Relaxed structures: P6/mmm ZrB2(10-11) on I-43d Th3P4(110)

8 cells of ZrB2(10-11) on 2 of Th3P4(110), with [10-1-2] along [001]; the film is strained by −3.4% and −3.5% in the plane and +0.6% along its normal. The learned potential PET-MAD placed the film on the substrate, for up to three pairs of terminations. DFT then relaxed up to 6 Å on each side of the interface, with the rest of the substrate held and the rest of the film rigid, and the same atoms of each slab alone.

The interface (96 B, 64 P, 48 Th and 48 Zr atoms), relaxed in r2SCAN+rVV10:
256
Lattice="4.9938 7.0623 0 -9.9876 7.0623 0 0 0 50.4" pbc="T T F"
P 0.758 3.299 6.751
P -1.739 10.361 6.751
Th -7.887 5.726 7.6
Th -0.396 5.726 7.6
P -5.862 7.71 7.62
P 1.629 7.71 7.62
Th -0.76 1.592 8.314
Th -3.257 8.655 8.314
P -3.216 5.621 8.552
P -5.713 12.684 8.552
Th -7.087 10.12 8.748
Th 0.404 10.12 8.748
P -8.394 7.724 9.748
P -0.903 7.724 9.748
P 0.381 4.24 9.807
P -2.116 11.302 9.807
Th -5.582 6.637 10.492
Th 1.909 6.637 10.492
P -2.209 2.335 10.644
P -4.706 9.397 10.644
Th -1.922 5.275 11.188
Th -4.419 12.338 11.188
P -4.634 4.051 11.767
P 2.857 4.051 11.767
Th 0.604 2.215 12.002
Th -1.893 9.277 12.002
P -7.417 7.062 12.737
P -3.672 7.062 12.737
P 0.074 7.062 12.737
P 3.819 7.062 12.737
Th -3.121 2.207 13.502
Th -5.618 9.269 13.502
P -0.857 4.085 13.696
P -3.354 11.147 13.696
Th -5.618 5.297 14.266
Th 1.873 5.297 14.266
P 1.64 2.319 14.836
P -0.857 9.382 14.836
Th -9.363 6.621 15.031
Th -1.873 6.621 15.031
P -3.354 4.189 15.795
P -4.602 7.72 15.795
P 2.889 7.72 15.795
P -5.851 11.251 15.795
Th -0.624 3.09 16.56
Th -3.121 10.152 16.56
P -7.099 5.851 16.754
P 0.392 5.851 16.754
Th -6.866 8.828 17.324
Th 0.624 8.828 17.324
P 0.392 0.554 17.894
P -2.105 7.616 17.894
Th -4.37 5.738 18.089
Th 3.121 5.738 18.089
P -2.423 3.531 18.853
P 1.322 3.531 18.853
P -4.92 10.593 18.853
P -1.175 10.593 18.853
Th -8.115 5.738 19.618
Th -0.624 5.738 19.618
P -5.851 7.616 19.812
P 1.64 7.616 19.812
Th -0.624 1.766 20.382
Th -3.121 8.828 20.382
P -3.354 5.851 20.952
P 4.137 5.851 20.952
Th -4.37 3.09 21.147
Th -6.866 10.152 21.147
P 0.392 4.189 21.911
P -8.348 7.72 21.911
P -0.857 7.72 21.911
P -2.105 11.251 21.911
Th -5.618 6.621 22.676
Th 1.873 6.621 22.676
P -2.105 2.319 22.87
P -4.602 9.382 22.87
Th -1.873 5.297 23.44
Th -4.37 12.359 23.44
P -4.602 4.085 24.01
P 2.888 4.085 24.01
Th 0.624 2.207 24.205
Th -1.873 9.269 24.205
P -7.417 7.062 24.969
P -3.672 7.062 24.969
P 0.074 7.062 24.969
P 3.819 7.062 24.969
Th 1.839 9.274 25.679
Th -5.612 9.282 25.769
P -0.849 4.109 25.851
P -3.345 11.127 25.959
Th -5.64 5.277 26.523
Th 1.929 5.271 26.497
P -8.35 9.34 27.132
Th -9.283 6.564 27.179
Th -1.801 6.678 27.156
P -0.928 9.411 27.173
P -3.368 4.216 27.835
P 2.966 7.761 27.887
P -4.611 7.828 28.021
P -5.831 11.199 28.098
Th -0.739 3.222 28.608
P 0.443 5.758 28.971
Th -3.246 10.151 29.104
P -6.963 5.728 29.162
Th 0.692 8.633 29.583
Th -7.119 8.58 29.742
Th -4.04 5.961 30.042
Th 3.257 6.001 30.115
P -1.812 7.885 30.494
P 0.039 1.374 30.562
P -2.699 3.559 30.685
P -4.263 11.885 31.157
B 0.453 2.478 32.242
B 1.68 6.891 32.186
B -0.866 8.728 32.163
B -2.083 4.268 32.347
B -7.077 7.78 32.336
B -3.367 10.429 32.304
Zr -6.94 5.378 32.441
Zr -0.692 6.226 32.439
B -5.839 12.147 32.419
Zr -1.916 1.78 32.521
B -4.625 5.967 32.465
Zr -4.45 3.577 32.635
Zr 1.798 4.444 32.637
Zr -9.39 7.063 32.627
Zr -5.67 9.775 32.573
Zr -3.221 8.014 32.66
B 0.703 8.201 32.826
B -0.509 3.805 32.899
B 3.219 6.444 32.939
B -5.528 7.335 32.916
B -7.995 9.099 32.918
B -1.786 10.029 32.88
B -3.039 5.578 32.97
B -4.281 11.717 33.159
B 0.098 4.692 34.384
B -2.386 6.46 34.398
B 3.852 7.344 34.409
B -4.9 8.227 34.437
B 1.347 9.103 34.368
B -7.389 9.993 34.411
B -1.16 10.884 34.399
B -3.611 12.652 34.465
Zr 1.506 6.688 34.743
Zr -0.986 8.45 34.729
Zr 0.257 2.269 34.773
Zr -2.239 4.025 34.778
Zr -4.738 5.803 34.819
Zr -7.223 7.568 34.79
Zr -3.484 10.21 34.803
Zr -5.987 11.984 34.816
B -2.08 1.607 35.097
B -4.583 3.371 35.112
B 1.66 4.258 35.121
B -7.059 5.146 35.131
B -0.828 6.026 35.089
B -9.563 6.913 35.145
B -3.327 7.787 35.139
B -5.83 9.553 35.132
B -1.454 2.493 36.601
B -3.949 4.255 36.605
B 2.285 5.148 36.606
B -6.448 6.023 36.618
B -0.203 6.912 36.591
B -8.944 7.794 36.609
B -2.695 8.669 36.609
B -5.201 10.437 36.616
Zr 1.197 8.894 36.945
Zr -0.048 4.486 36.951
Zr -2.535 6.249 36.964
Zr 3.694 7.14 36.962
Zr -5.039 8.018 36.973
Zr -7.54 9.784 36.969
Zr -1.291 10.659 36.967
Zr -3.79 12.427 36.973
B 0.11 2.057 37.33
B -2.387 3.822 37.33
B -4.883 5.588 37.33
B 1.359 6.471 37.33
B -7.38 7.354 37.33
B -1.138 8.236 37.33
B -3.635 10.002 37.33
B -6.132 11.768 37.33
B 0.734 2.94 38.788
B -1.763 4.705 38.788
B -4.26 6.471 38.788
B 1.983 7.353 38.788
B -6.757 8.236 38.788
B -0.514 9.119 38.788
B -3.011 10.885 38.788
B -5.508 12.65 38.788
Zr -1.613 2.268 39.147
Zr -4.11 4.033 39.147
Zr 2.132 4.916 39.147
Zr -6.607 5.799 39.147
Zr -0.365 6.682 39.147
Zr -9.104 7.564 39.147
Zr -2.862 8.447 39.147
Zr -5.359 10.213 39.147
B -0.208 4.255 39.505
B -2.705 6.02 39.505
B 3.537 6.903 39.505
B -5.202 7.786 39.505
B 1.04 8.669 39.505
B -7.699 9.552 39.505
B -1.457 10.434 39.505
B -3.953 12.2 39.505
B -0.834 0.722 40.983
B -3.331 2.487 40.983
B -5.827 4.253 40.983
B 0.415 5.136 40.983
B -8.324 6.019 40.983
B -2.082 6.901 40.983
B -4.579 8.667 40.983
B -7.076 10.433 40.983
Zr 0.573 2.71 41.298
Zr -1.924 4.475 41.298
Zr -4.421 6.241 41.298
Zr 1.821 7.124 41.298
Zr -6.918 8.007 41.298
Zr -0.676 8.889 41.298
Zr -3.173 10.655 41.298
Zr -5.67 12.42 41.298
B -1.769 2.047 41.688
B -4.266 3.812 41.688
B 1.977 4.695 41.688
B -6.763 5.578 41.688
B -0.52 6.461 41.688
B -9.26 7.343 41.688
B -3.017 8.226 41.688
B -5.514 9.992 41.688
B -1.127 2.953 43.217
B -3.623 4.718 43.217
B 2.619 5.601 43.217
B -6.12 6.484 43.217
B 0.122 7.367 43.217
B -8.617 8.249 43.217
B -2.375 9.132 43.217
B -4.872 10.898 43.217
Zr 0.271 4.929 43.499
Zr -2.226 6.695 43.499
Zr 4.016 7.578 43.499
Zr -4.723 8.461 43.499
Zr 1.519 9.343 43.499
Zr -7.22 10.226 43.499
Zr -0.978 11.109 43.499
Zr -3.475 12.875 43.499
B 0.459 2.546 43.74
B -2.038 4.311 43.74
B -4.535 6.077 43.74
B 1.707 6.959 43.74
B -7.032 7.842 43.74
B -0.789 8.725 43.74
B -3.286 10.491 43.74
B -5.783 12.256 43.74

The strained slab of P6/mmm ZrB2(10-11) alone (96 B and 48 Zr atoms), relaxed in r2SCAN+rVV10:
144
Lattice="4.9938 7.0623 0 -9.9876 7.0623 0 0 0 25.6" pbc="T T F"
B 0.347 2.391 7.116
B -2.15 4.156 7.116
B -4.647 5.922 7.116
B 1.596 6.805 7.116
B -7.144 7.688 7.116
B -0.901 8.57 7.116
B -3.398 10.336 7.116
B -5.895 12.101 7.116
Zr -1.946 1.797 7.29
Zr -4.443 3.562 7.29
Zr 1.8 4.445 7.29
Zr -6.94 5.328 7.29
Zr -0.697 6.21 7.29
Zr -9.436 7.093 7.29
Zr -3.194 7.976 7.29
Zr -5.691 9.742 7.29
B -0.559 3.758 7.656
B -3.056 5.524 7.656
B 3.187 6.407 7.656
B -5.553 7.289 7.656
B 0.69 8.172 7.656
B -8.049 9.055 7.656
B -1.807 9.938 7.656
B -4.304 11.703 7.656
B 0.09 4.676 9.133
B -2.407 6.441 9.133
B 3.836 7.324 9.133
B -4.904 8.207 9.133
B 1.339 9.09 9.133
B -7.401 9.973 9.133
B -1.158 10.855 9.133
B -3.655 12.621 9.133
Zr 0.25 2.253 9.543
Zr -2.247 4.018 9.543
Zr -4.744 5.784 9.543
Zr 1.498 6.667 9.543
Zr -7.241 7.55 9.543
Zr -0.999 8.432 9.543
Zr -3.496 10.198 9.543
Zr -5.993 11.963 9.543
B -2.089 1.595 9.847
B -4.586 3.36 9.847
B 1.657 4.243 9.847
B -7.082 5.126 9.847
B -0.84 6.008 9.847
B -9.579 6.891 9.847
B -3.337 7.774 9.847
B -5.834 9.54 9.847
B -1.463 2.479 11.351
B -3.96 4.245 11.351
B 2.282 5.128 11.351
B -6.457 6.011 11.351
B -0.214 6.893 11.351
B -8.954 7.776 11.351
B -2.711 8.659 11.351
B -5.208 10.425 11.351
Zr -0.053 4.473 11.705
Zr -2.55 6.239 11.705
Zr 3.692 7.122 11.705
Zr -5.047 8.004 11.705
Zr 1.195 8.887 11.705
Zr -7.544 9.77 11.705
Zr -1.302 10.653 11.705
Zr -3.799 12.418 11.705
B 0.102 2.044 12.072
B -2.395 3.809 12.072
B -4.892 5.575 12.072
B 1.35 6.458 12.072
B -7.389 7.34 12.072
B -1.147 8.223 12.072
B -3.644 9.989 12.072
B -6.141 11.754 12.072
B 0.725 2.926 13.53
B -1.772 4.692 13.53
B -4.268 6.458 13.53
B 1.974 7.34 13.53
B -6.765 8.223 13.53
B -0.523 9.106 13.53
B -3.02 10.871 13.53
B -5.517 12.637 13.53
Zr -1.622 2.255 13.889
Zr -4.119 4.02 13.889
Zr 2.123 4.903 13.889
Zr -6.616 5.786 13.889
Zr -0.374 6.668 13.889
Zr -9.113 7.551 13.889
Zr -2.871 8.434 13.889
Zr -5.367 10.2 13.889
B -0.217 4.242 14.247
B -2.714 6.007 14.247
B 3.529 6.89 14.247
B -5.211 7.773 14.247
B 1.032 8.655 14.247
B -7.707 9.538 14.247
B -1.465 10.421 14.247
B -3.962 12.187 14.247
B -0.842 0.709 15.725
B -3.339 2.474 15.725
B -5.836 4.24 15.725
B 0.406 5.123 15.725
B -8.333 6.006 15.725
B -2.091 6.888 15.725
B -4.588 8.654 15.725
B -7.085 10.419 15.725
Zr 0.564 2.697 16.04
Zr -1.933 4.462 16.04
Zr -4.43 6.228 16.04
Zr 1.812 7.11 16.04
Zr -6.927 7.993 16.04
Zr -0.684 8.876 16.04
Zr -3.181 10.642 16.04
Zr -5.678 12.407 16.04
B -1.778 2.034 16.43
B -4.274 3.799 16.43
B 1.968 4.682 16.43
B -6.771 5.565 16.43
B -0.529 6.447 16.43
B -9.268 7.33 16.43
B -3.026 8.213 16.43
B -5.523 9.979 16.43
B -1.135 2.94 17.959
B -3.632 4.705 17.959
B 2.61 5.588 17.959
B -6.129 6.471 17.959
B 0.113 7.353 17.959
B -8.626 8.236 17.959
B -2.383 9.119 17.959
B -4.88 10.885 17.959
Zr 0.262 4.916 18.241
Zr -2.235 6.682 18.241
Zr 4.007 7.565 18.241
Zr -4.732 8.447 18.241
Zr 1.511 9.33 18.241
Zr -7.229 10.213 18.241
Zr -0.986 11.096 18.241
Zr -3.483 12.861 18.241
B 0.45 2.532 18.482
B -2.046 4.298 18.482
B -4.543 6.064 18.482
B 1.699 6.946 18.482
B -7.04 7.829 18.482
B -0.798 8.712 18.482
B -3.295 10.477 18.482
B -5.792 12.243 18.482
